Relaxed structures from a DFT study of randomly placed interstitial B atoms in Rh (Fm-3m); 5.8 per 100 lattice sites

They can include metastable forms, forms that only their symmetry keeps from distorting, and reference structures, such as a clean host or a free molecule. Many lattices were held, and may come from another functional. Learned potentials proposed many of the starting structures, and made any amorphous part.

A periodic cell (12 B and 208 Rh atoms), relaxed in PBEsol with the lattice free:
220
Lattice="3.8282 -9.5474 9.5507 3.8151 -7.6486 -11.4662 13.368 5.7272 0.0111" pbc="T T T"
Rh 11.441 -5.813 -9.572
Rh 9.412 -3.835 -9.562
Rh 13.469 -3.788 -9.552
Rh 5.689 -7.606 -9.54
Rh 7.609 -5.744 -9.549
B 11.431 -3.784 -9.532
Rh 17.182 -3.776 -9.544
Rh 15.28 -1.884 -9.543
Rh 17.188 -5.687 -7.752
Rh 3.805 -7.618 -7.653
Rh 5.713 -9.491 -7.644
Rh 9.459 -9.423 -7.622
Rh 7.598 -7.591 -7.63
Rh 11.458 -7.491 -7.61
Rh 5.685 -5.732 -7.64
Rh 9.52 -5.741 -7.612
Rh 13.377 -5.709 -7.619
Rh 7.609 -3.964 -7.626
Rh 15.263 -3.778 -7.634
Rh 13.385 -1.876 -7.622
Rh 15.272 0.007 -7.633
Rh 11.461 -3.825 -7.496
Rh 5.844 -11.447 -5.677
Rh 7.615 -9.503 -5.691
Rh 17.192 -7.773 -5.668
Rh 5.725 -7.626 -5.722
Rh 9.523 -7.627 -5.691
Rh 13.368 -7.649 -5.692
Rh 11.46 -5.756 -5.697
Rh 3.808 -5.737 -5.741
Rh 7.616 -5.743 -5.711
Rh 15.153 -5.701 -5.709
B 17.184 -5.736 -5.724
Rh 5.698 -3.851 -5.724
Rh 9.525 -3.842 -5.716
Rh 13.405 -3.781 -5.724
Rh 17.185 -3.689 -5.722
Rh 11.479 -1.869 -5.72
Rh 15.272 -1.886 -5.731
Rh 13.378 0.016 -5.729
Rh 15.273 1.889 -5.728
Rh 9.53 -11.475 -5.59
Rh 11.466 -9.562 -5.59
Rh 7.646 -1.932 -5.609
Rh 11.464 -3.806 -3.979
Rh 9.543 -13.395 -3.795
Rh 7.628 -11.465 -3.778
Rh 11.465 -11.491 -3.797
Rh 15.293 -11.457 -3.797
Rh 13.383 -9.567 -3.805
Rh 17.194 -9.574 -3.771
Rh 5.734 -9.535 -3.801
Rh 9.526 -9.55 -3.807
Rh 11.456 -7.663 -3.831
Rh 15.277 -7.666 -3.789
Rh 19.118 -7.658 -3.759
Rh 3.82 -7.634 -3.819
Rh 7.621 -7.647 -3.819
Rh 9.513 -5.756 -3.838
Rh 13.392 -5.752 -3.81
Rh 5.717 -5.742 -3.836
Rh 3.811 -3.852 -3.841
Rh 7.623 -3.851 -3.839
Rh 15.28 -3.798 -3.819
Rh 5.724 -1.936 -3.813
Rh 9.555 -1.891 -3.837
Rh 13.394 -1.88 -3.842
Rh 7.659 -0.003 -3.803
Rh 11.476 0.018 -3.833
Rh 15.279 0.003 -3.834
Rh 13.367 1.905 -3.825
Rh 17.193 -5.74 -3.687
Rh 15.289 -13.364 -2.025
Rh 7.619 -5.76 -1.952
Rh 11.45 -5.845 -2.008
Rh 3.823 -5.724 -1.961
Rh 1.891 -3.826 -1.953
B 11.457 -3.796 -1.98
Rh 3.813 -1.926 -2.045
Rh 7.638 -17.166 -1.91
Rh 9.526 -15.282 -1.906
Rh 7.639 -13.378 -1.898
Rh 11.445 -13.391 -1.922
Rh 5.735 -11.474 -1.9
Rh 9.525 -11.477 -1.92
Rh 13.375 -11.451 -1.92
Rh 17.221 -11.445 -1.909
Rh 7.625 -9.572 -1.915
Rh 11.452 -9.558 -1.945
Rh 15.297 -9.553 -1.915
Rh 19.113 -9.557 -1.889
Rh 9.506 -7.678 -1.937
Rh 13.399 -7.675 -1.924
Rh 17.199 -7.665 -1.891
Rh 5.734 -7.65 -1.935
Rh 15.283 -5.764 -1.917
Rh 5.741 -3.845 -1.947
Rh 9.412 -3.817 -1.948
Rh 13.502 -3.82 -1.932
Rh 17.191 -3.832 -1.909
Rh 7.637 -1.898 -1.943
Rh 15.281 -1.892 -1.931
Rh 11.459 -1.773 -1.945
Rh 5.735 -0.001 -1.93
Rh 9.535 0.014 -1.92
Rh 13.388 0.011 -1.933
Rh 11.47 1.926 -1.912
Rh 13.368 3.812 -1.912
Rh 3.833 -7.645 -0.154
Rh 11.444 -11.453 -0.137
Rh 3.809 -3.943 -0.055
Rh 11.462 0.019 -0.104
Rh 15.254 0.019 -0.057
Rh 7.628 -15.273 0
Rh 9.527 -13.393 -0.017
Rh 7.626 -11.489 -0.024
Rh 15.31 -11.31 -0.004
Rh 5.735 -9.587 -0.028
Rh 9.508 -9.584 -0.036
Rh 13.399 -9.543 -0.014
Rh 17.229 -9.537 0.013
Rh 11.465 -7.809 -0.023
Rh 7.61 -7.677 -0.05
Rh 15.307 -7.669 0.006
Rh 19.096 -7.649 0.008
B 11.454 -5.8 0.043
Rh 13.504 -5.771 0.006
Rh 17.194 -5.759 -0.012
Rh 5.751 -5.742 -0.042
Rh 9.409 -5.745 -0.027
Rh 15.288 -3.852 -0.012
Rh 7.637 -3.827 -0.025
Rh 1.773 -1.888 -0.011
B 3.802 -1.909 -0.018
Rh 5.836 -1.886 -0.043
Rh 9.525 -1.902 -0.02
Rh 13.395 -1.91 -0.038
Rh 7.639 0.037 -0.036
Rh 3.802 0.129 0
Rh 5.718 1.912 -0.026
Rh 9.558 1.927 -0.032
Rh 13.374 1.927 -0.021
Rh 11.47 3.838 -0.015
Rh 11.464 -3.754 0.059
Rh 9.509 -7.679 1.775
Rh 5.733 -3.825 1.775
Rh 7.646 -1.902 1.789
Rh 15.199 -1.938 1.819
Rh 7.622 -13.403 1.902
Rh 5.747 -11.492 1.898
Rh 9.418 -11.498 1.89
B 11.462 -11.48 1.899
Rh 13.498 -11.44 1.929
Rh 7.62 -9.603 1.881
Rh 11.479 -9.456 1.924
Rh 15.314 -9.524 1.93
B 3.871 -7.657 1.874
Rh 5.879 -7.668 1.878
Rh 13.424 -7.668 1.926
Rh 17.205 -7.643 1.917
Rh 15.29 -5.763 1.916
Rh 7.643 -5.731 1.878
Rh 3.801 -5.621 1.892
Rh 17.214 -3.975 1.903
Rh 13.4 -3.859 1.918
Rh 1.894 -3.785 1.879
Rh 9.536 -3.834 1.89
Rh 11.469 -2.026 1.912
Rh 9.449 0.018 1.902
B 11.471 0.006 1.947
Rh 13.486 0.023 1.885
Rh 5.71 0.05 1.895
Rh 11.459 2.043 1.906
Rh 3.786 -1.859 2.007
Rh 11.488 -5.755 2.053
Rh 7.619 -11.497 3.824
Rh 9.533 -9.701 3.832
Rh 5.753 -9.613 3.836
Rh 13.415 -9.546 3.85
Rh 7.554 -7.675 3.843
B 9.596 -7.683 3.808
Rh 15.302 -7.635 3.833
Rh 5.744 -5.837 3.848
Rh 17.219 -5.761 3.839
Rh 15.296 -3.97 3.849
Rh 7.73 -3.907 3.84
Rh 3.686 -3.789 3.839
B 5.692 -3.817 3.821
B 7.697 -1.857 3.835
Rh 3.917 -7.675 3.934
Rh 11.628 -7.659 3.865
Rh 9.575 -5.652 3.853
Rh 13.4 -5.736 3.858
Rh 11.486 -3.864 3.866
Rh 9.701 -1.93 3.862
Rh 13.235 -1.938 3.862
B 15.24 -1.932 3.883
Rh 15.266 0.106 3.854
Rh 11.46 0.021 3.98
Rh 5.724 -11.484 5.721
Rh 7.633 -9.569 5.745
Rh 5.752 -7.653 5.789
Rh 13.405 -7.635 5.766
Rh 3.825 -5.735 5.794
Rh 7.648 -5.741 5.795
Rh 11.497 -5.727 5.778
Rh 15.295 -5.744 5.763
Rh 17.214 -3.871 5.773
Rh 9.58 -3.846 5.797
Rh 13.381 -3.845 5.778
Rh 11.462 -1.938 5.803
Rh 9.562 -7.641 5.855
Rh 15.3 -1.934 5.911
Rh 5.724 -9.544 7.636
Rh 7.629 -7.639 7.643
Rh 11.484 -7.642 7.64
Rh 3.844 -7.647 7.669
Rh 9.552 -5.715 7.66
Rh 13.402 -5.724 7.655
Rh 15.299 -3.842 7.671

A periodic cell (12 B and 208 Rh atoms), relaxed in PBEsol with the lattice free:
220
Lattice="3.8314 -7.6368 -11.4618 -11.4703 3.8213 -7.635 7.6485 11.4546 -3.8248" pbc="T T T"
Rh -2.028 3.829 -20.987
Rh 0.048 5.829 -21.018
Rh -3.818 -0.007 -19.24
Rh -5.712 -1.946 -19.148
Rh -1.908 1.9 -19.105
Rh -3.829 3.822 -19.082
Rh -1.922 5.741 -19.051
Rh 1.936 5.759 -19.103
Rh 0.03 7.616 -19.081
Rh -0.016 3.826 -18.986
Rh 1.924 3.839 -17.321
Rh 5.747 3.93 -17.293
Rh -5.7 -3.844 -17.207
Rh -7.502 -1.95 -17.194
Rh -3.801 -2.037 -17.208
Rh -5.804 0.015 -17.189
B -3.777 -0.001 -17.217
Rh -1.76 -0.012 -17.196
Rh 0.001 1.898 -17.208
Rh 3.706 1.877 -17.228
Rh -3.82 2.038 -17.187
Rh -1.927 3.825 -17.205
Rh -3.82 5.718 -17.176
Rh -0.016 5.76 -17.186
Rh 3.816 5.771 -17.235
Rh -1.92 7.625 -17.169
Rh 1.932 7.633 -17.195
Rh 0.021 9.415 -17.168
Rh -7.613 0.02 -15.358
Rh -3.809 -3.821 -15.291
Rh -0.003 -3.822 -15.317
Rh -5.719 -1.953 -15.27
Rh -1.885 -1.944 -15.293
Rh 1.916 -1.903 -15.309
Rh 0.017 -0.009 -15.282
Rh 3.811 -0.032 -15.27
Rh 1.913 1.781 -15.279
Rh -1.909 1.913 -15.274
Rh -5.717 1.965 -15.262
Rh -3.812 3.83 -15.264
Rh -0.195 3.832 -15.286
B 1.776 3.814 -15.288
Rh 3.822 3.839 -15.258
Rh 7.846 3.802 -15.306
Rh -5.701 5.718 -15.287
Rh -1.924 5.753 -15.271
Rh 1.903 5.85 -15.268
Rh 5.706 5.874 -15.295
Rh -3.8 7.605 -15.287
Rh -0.01 7.634 -15.251
Rh 3.79 7.645 -15.275
Rh -1.905 9.535 -15.284
Rh -3.824 -0.002 -15.184
Rh 5.74 1.812 -15.181
B 5.878 3.865 -15.222
Rh 1.917 9.515 -15.249
Rh 1.931 -3.811 -13.546
Rh -1.905 -0.004 -13.506
Rh 0.024 -5.718 -13.434
Rh -1.907 -3.817 -13.428
Rh -3.836 -1.947 -13.388
Rh 0.01 -1.925 -13.422
Rh 3.845 -1.903 -13.396
Rh 7.631 -1.913 -13.37
Rh -5.637 0.003 -13.363
Rh 1.939 -0.009 -13.395
Rh 0.004 1.935 -13.382
Rh -3.837 1.956 -13.37
Rh -5.713 3.842 -13.354
Rh -1.926 3.832 -13.357
Rh -3.8 5.72 -13.365
Rh -0.016 5.741 -13.356
B 9.566 5.685 -13.352
Rh -5.715 7.488 -13.351
Rh -1.891 7.609 -13.365
Rh -3.654 9.523 -13.371
Rh 0.006 9.532 -13.36
Rh -1.882 11.472 -13.374
B -7.669 0.006 -13.332
Rh 5.741 -0.024 -13.344
Rh 3.823 1.872 -13.332
Rh 7.654 1.901 -13.327
Rh -7.635 2.051 -13.348
Rh 9.578 3.668 -13.344
Rh 7.524 5.74 -13.348
Rh 3.814 5.766 -13.315
Rh 1.899 7.645 -13.344
Rh 5.693 7.657 -13.331
Rh 3.787 9.532 -13.338
Rh 1.911 3.825 -13.25
Rh 5.727 3.81 -13.203
Rh 1.972 -5.802 -11.586
Rh 0.08 0.024 -11.564
Rh -3.778 11.461 -11.584
Rh -0.094 -3.803 -11.491
B 1.951 -3.767 -11.521
Rh 3.98 -3.812 -11.499
Rh -1.952 -2.02 -11.472
Rh 5.741 -1.881 -11.478
Rh 1.952 -1.77 -11.485
B -1.97 0.02 -11.488
Rh 3.862 0.007 -11.46
Rh 1.938 1.918 -11.465
Rh -1.929 2.057 -11.455
Rh 0 3.834 -11.47
Rh -1.91 5.718 -11.457
Rh 1.884 5.748 -11.461
Rh -3.789 7.6 -11.458
Rh 0.001 7.628 -11.465
Rh 3.805 7.663 -11.453
Rh -1.874 9.516 -11.464
Rh 1.899 9.55 -11.455
Rh 0.014 11.456 -11.482
Rh -1.869 13.375 -11.49
Rh -3.974 0.007 -11.436
Rh -9.553 1.936 -11.438
Rh 5.744 1.886 -11.441
Rh -5.727 1.957 -11.427
Rh -7.639 3.832 -11.436
Rh -3.839 3.839 -11.444
Rh 3.816 3.8 -11.443
Rh 7.651 3.799 -11.426
Rh -5.724 5.719 -11.436
Rh 5.745 5.742 -11.431
Rh 7.614 7.665 -11.438
Rh -7.629 0.005 -11.314
Rh 9.557 5.706 -11.331
Rh -5.732 9.516 -11.311
Rh 3.81 5.734 -9.692
Rh 3.845 1.92 -9.552
Rh -9.537 3.818 -9.567
Rh 1.914 3.809 -9.562
Rh 5.757 3.785 -9.564
Rh -7.635 5.705 -9.553
Rh -0.018 5.716 -9.57
Rh 7.652 5.714 -9.558
Rh -1.892 7.613 -9.563
Rh 1.881 7.637 -9.579
Rh 5.753 7.67 -9.562
Rh -0.015 9.532 -9.575
Rh 3.826 9.563 -9.578
B -3.822 11.431 -9.555
Rh -1.783 11.458 -9.566
Rh 1.902 11.48 -9.57
Rh 0.016 13.381 -9.575
Rh 1.926 -3.718 -9.46
Rh -0.029 -2.002 -9.518
Rh 3.875 -1.871 -9.528
Rh -5.727 0.007 -9.506
B 0.043 0.026 -9.509
Rh 2.068 0.021 -9.52
Rh 5.735 0.013 -9.541
Rh -7.632 1.932 -9.54
Rh -3.852 1.952 -9.515
Rh 0 2.056 -9.531
Rh -5.731 3.828 -9.54
Rh -1.941 3.839 -9.527
Rh -3.815 5.725 -9.545
Rh -5.725 7.599 -9.543
Rh 9.427 7.658 -9.542
Rh -3.798 9.395 -9.546
Rh -2.019 0.018 -9.435
Rh 1.893 9.558 -7.803
Rh -11.419 3.794 -7.686
Rh -7.629 3.81 -7.661
Rh -5.718 5.708 -7.658
Rh 1.75 5.71 -7.662
B 3.771 5.725 -7.674
Rh 5.83 5.722 -7.736
Rh -0.034 7.624 -7.676
Rh 3.825 7.762 -7.683
Rh -1.908 9.519 -7.661
Rh 5.76 9.568 -7.685
Rh -0.005 11.485 -7.668
Rh 3.849 11.479 -7.687
Rh -1.948 -1.915 -7.61
Rh 1.918 -1.873 -7.604
Rh -3.857 0.01 -7.607
Rh 3.846 0.027 -7.618
Rh -5.736 1.913 -7.636
Rh -1.944 1.948 -7.608
Rh 1.912 1.929 -7.615
Rh 3.826 3.684 -7.644
Rh -3.832 3.825 -7.637
Rh -0.027 3.807 -7.615
Rh -1.919 5.716 -7.644
Rh -3.812 7.612 -7.645
Rh 7.672 7.669 -7.638
Rh 0.001 0.018 -7.486
Rh -1.929 7.608 -5.754
B 1.906 9.52 -5.78
Rh 7.683 9.563 -5.754
Rh 5.78 11.458 -5.806
Rh -0.002 -1.888 -5.714
Rh -1.93 0.018 -5.732
Rh 1.923 0.019 -5.71
Rh -3.835 1.914 -5.741
Rh -0.005 1.93 -5.722
Rh 3.818 1.899 -5.702
Rh -5.718 3.813 -5.749
Rh -1.927 3.817 -5.728
Rh 1.887 3.791 -5.709
Rh -3.818 5.703 -5.747
Rh -0.037 5.711 -5.727
B 5.804 5.703 -5.686
Rh 1.871 7.505 -5.725
Rh 5.761 7.748 -5.744
Rh 3.948 9.561 -5.749
Rh 3.745 5.696 -5.623
Rh -5.734 1.931 -3.864
Rh -1.901 1.899 -3.851
Rh 0.019 0.011 -3.841
Rh 1.92 1.909 -3.825
Rh 0.012 3.813 -3.84
Rh 3.81 3.773 -3.792
Rh 1.885 5.716 -3.791
Rh 3.827 7.635 -3.796
Rh 5.765 9.524 -3.829
Rh 0.05 1.889 -1.962
Rh 1.906 3.813 -1.946

A periodic cell (12 B and 208 Rh atoms), relaxed in PBEsol with the lattice free:
220
Lattice="-0.0096 7.6399 11.4585 0.0064 -11.4569 7.6368 15.2944 -0.0117 -0.0049" pbc="T T T"
Rh 3.825 -0.001 0.01
Rh 7.623 -0.013 0.01
Rh 0.013 0.02 0.123
Rh 0.018 -1.932 1.816
Rh 3.813 -1.9 1.872
Rh 7.649 -1.926 1.907
Rh 1.941 0.024 1.893
Rh 5.713 0.003 1.887
Rh 9.556 -0.011 1.905
Rh 13.378 0.021 1.913
Rh 11.465 -1.929 2.003
Rh 3.823 -3.845 3.672
Rh 5.721 -1.915 3.674
Rh 9.575 -5.724 3.817
Rh 13.357 -5.738 3.842
Rh 15.284 -3.963 3.808
Rh 11.469 -3.852 3.817
Rh 7.675 -3.847 3.781
Rh 2.024 -1.89 3.789
Rh 9.578 -1.937 3.804
Rh 13.274 -1.926 3.832
Rh 7.664 -0.14 3.804
Rh 3.795 0.027 3.794
Rh 11.489 -0.013 3.816
Rh 0.003 0.126 3.824
Rh 1.921 1.92 3.824
Rh 5.592 1.914 3.799
B 7.641 1.872 3.792
Rh 9.692 1.88 3.805
Rh 13.382 1.898 3.835
B 0.008 -1.913 3.853
Rh 1.917 -7.625 5.731
Rh 5.751 -7.622 5.744
Rh 9.573 -7.623 5.746
Rh 13.363 -7.638 5.73
Rh 3.825 -5.865 5.726
Rh 0.004 -5.741 5.747
Rh 7.686 -5.748 5.738
Rh 11.454 -5.726 5.728
Rh 5.846 -3.923 5.716
Rh 1.781 -3.833 5.747
B 3.797 -3.844 5.718
Rh 9.572 -3.843 5.721
Rh 13.365 -3.823 5.739
B 5.788 -1.878 5.717
Rh 7.81 -1.922 5.741
Rh 11.473 -1.932 5.734
Rh 9.614 -0.033 5.737
Rh 13.381 -0.006 5.745
Rh 0.002 1.912 5.749
Rh 11.509 1.863 5.719
Rh 1.914 3.812 5.73
Rh 5.572 3.816 5.738
Rh 13.406 3.787 5.699
Rh 3.728 -1.796 5.757
Rh 1.883 0.045 5.758
Rh 5.699 0.127 5.762
Rh 7.657 1.8 5.842
Rh 3.774 1.904 5.753
Rh 15.282 -1.901 5.878
Rh 13.373 -5.738 7.505
Rh 1.937 -9.534 7.645
Rh 5.703 -9.546 7.638
Rh 9.57 -9.541 7.643
Rh 13.391 -9.541 7.631
Rh 11.464 -7.651 7.625
Rh 0.017 -7.647 7.641
Rh 3.825 -7.637 7.646
Rh 7.653 -7.61 7.638
Rh 1.907 -5.751 7.641
Rh 9.567 -5.725 7.615
Rh 7.678 -3.829 7.649
Rh 11.454 -3.806 7.618
Rh 13.36 -1.913 7.635
Rh 11.505 -0.023 7.641
Rh 15.29 0.015 7.649
Rh 13.404 1.87 7.629
Rh 0.009 3.8 7.616
Rh 11.624 3.769 7.617
Rh 11.47 -11.346 7.651
Rh 5.753 -5.74 7.654
Rh -0.001 -3.823 7.654
Rh 1.898 -1.882 7.686
Rh 9.58 -1.915 7.652
Rh 3.784 0.03 7.692
Rh 7.655 -0.03 7.697
Rh 9.596 1.753 7.664
Rh 1.895 1.919 7.651
Rh 5.687 1.888 7.701
Rh 3.802 3.808 7.666
B 9.595 3.798 7.674
Rh 3.815 -3.831 7.764
Rh 5.745 -1.905 7.765
Rh 7.533 3.822 7.765
Rh 7.64 -9.547 9.408
Rh 11.477 5.695 9.408
Rh 11.471 -9.55 9.545
Rh 0.037 -9.532 9.544
Rh 3.821 -9.535 9.528
Rh 13.405 -7.776 9.542
Rh 1.923 -7.657 9.545
Rh 5.702 -7.617 9.519
Rh 9.586 -7.627 9.521
Rh 0.132 -5.742 9.549
Rh 3.816 -5.748 9.538
Rh 7.656 -5.698 9.508
Rh 11.354 -5.719 9.525
B 13.389 -5.748 9.524
Rh 5.755 -3.834 9.535
Rh 9.558 -3.799 9.527
Rh 13.371 -3.712 9.533
Rh -0.002 -1.895 9.541
Rh 11.448 -1.905 9.544
Rh 13.387 0.004 9.539
Rh 0.01 1.917 9.542
Rh 11.497 1.868 9.544
Rh 1.926 3.805 9.547
Rh 13.4 3.77 9.525
Rh 0.015 5.586 9.533
Rh 1.904 -3.821 9.552
Rh 3.822 -1.896 9.553
Rh 7.662 -1.917 9.555
Rh 1.904 0.029 9.555
Rh 5.728 0.004 9.56
Rh 9.56 -0.021 9.566
Rh 3.807 1.917 9.567
Rh 7.617 1.867 9.576
Rh 5.686 3.815 9.59
Rh 3.813 5.701 9.563
Rh 7.592 5.749 9.581
Rh 9.537 3.782 9.686
Rh 7.633 -7.534 11.327
Rh 1.916 -1.899 11.332
Rh 13.375 -1.888 11.344
Rh 3.806 -7.621 11.439
Rh 11.504 -7.646 11.43
Rh 1.925 -5.747 11.446
Rh 5.7 -5.71 11.419
Rh 9.579 -5.692 11.425
Rh 0.019 -3.828 11.437
Rh 3.837 -3.834 11.422
Rh 7.638 -3.826 11.416
Rh 11.441 -3.804 11.443
Rh 5.741 -1.915 11.414
Rh 9.543 -1.905 11.424
Rh 0 0.044 11.42
Rh 3.838 0.014 11.434
Rh 11.448 0.015 11.441
Rh 1.916 1.914 11.439
Rh 13.4 1.892 11.433
B 11.442 5.704 11.427
Rh 0.033 -7.668 11.471
Rh 7.639 0.005 11.454
Rh 5.723 1.911 11.452
Rh 9.533 1.88 11.461
Rh 11.48 3.662 11.456
Rh 0.007 3.791 11.46
Rh 3.816 3.816 11.462
Rh 7.606 3.796 11.461
Rh 1.933 5.709 11.463
Rh 5.716 5.725 11.469
Rh 9.406 5.726 11.465
Rh 13.478 5.689 11.453
Rh 13.398 -5.754 11.55
Rh 7.637 -1.919 13.239
Rh 9.668 -7.636 13.264
Rh 11.475 -5.711 13.337
Rh 7.622 -5.592 13.336
Rh 1.935 -3.952 13.349
Rh 5.706 -3.854 13.339
Rh 9.559 -3.84 13.331
Rh 4.013 -1.909 13.335
Rh 11.264 -1.893 13.349
Rh 5.739 0.029 13.338
Rh -0.001 1.914 13.345
Rh 3.834 1.896 13.341
Rh 7.638 1.908 13.34
Rh 1.91 3.792 13.344
Rh 5.74 3.799 13.344
B 7.606 -7.612 13.365
Rh 0.028 -5.763 13.353
Rh 3.825 -5.73 13.352
Rh 13.379 -3.928 13.357
Rh -0.004 -1.873 13.361
B 2.045 -1.914 13.365
B 13.233 -1.896 13.371
Rh 9.542 0.04 13.355
Rh 1.916 0.123 13.353
Rh 13.366 0.132 13.367
Rh 11.443 1.903 13.384
Rh 9.54 3.793 13.366
Rh 13.372 3.765 13.368
Rh 13.402 -5.76 15.247
Rh 0.014 -3.856 15.165
Rh 5.742 1.898 15.232
Rh 1.937 -5.763 15.27
Rh 5.684 -5.718 15.304
Rh 9.548 -5.616 15.273
Rh 3.832 -3.852 15.273
Rh 7.603 -3.929 15.298
Rh 11.462 -3.828 15.264
Rh 5.616 -1.912 15.306
B 7.634 -1.897 15.279
Rh 9.654 -1.909 15.31
Rh 3.841 0.025 15.264
Rh 11.438 0.028 15.294
Rh 15.281 0.036 15.291
Rh 7.649 0.131 15.273
Rh 1.905 1.898 15.269
Rh 1.931 -1.888 15.389
Rh 13.354 -1.889 15.388
B 0.004 -3.827 17.187
Rh 2.045 -3.835 17.191
Rh 5.696 -3.833 17.218
Rh 9.546 -3.825 17.21
Rh 13.263 -3.831 17.172
Rh 3.829 -1.89 17.21
Rh 11.448 -1.897 17.201
Rh -0.004 -1.781 17.191
Rh 7.632 -1.903 17.32
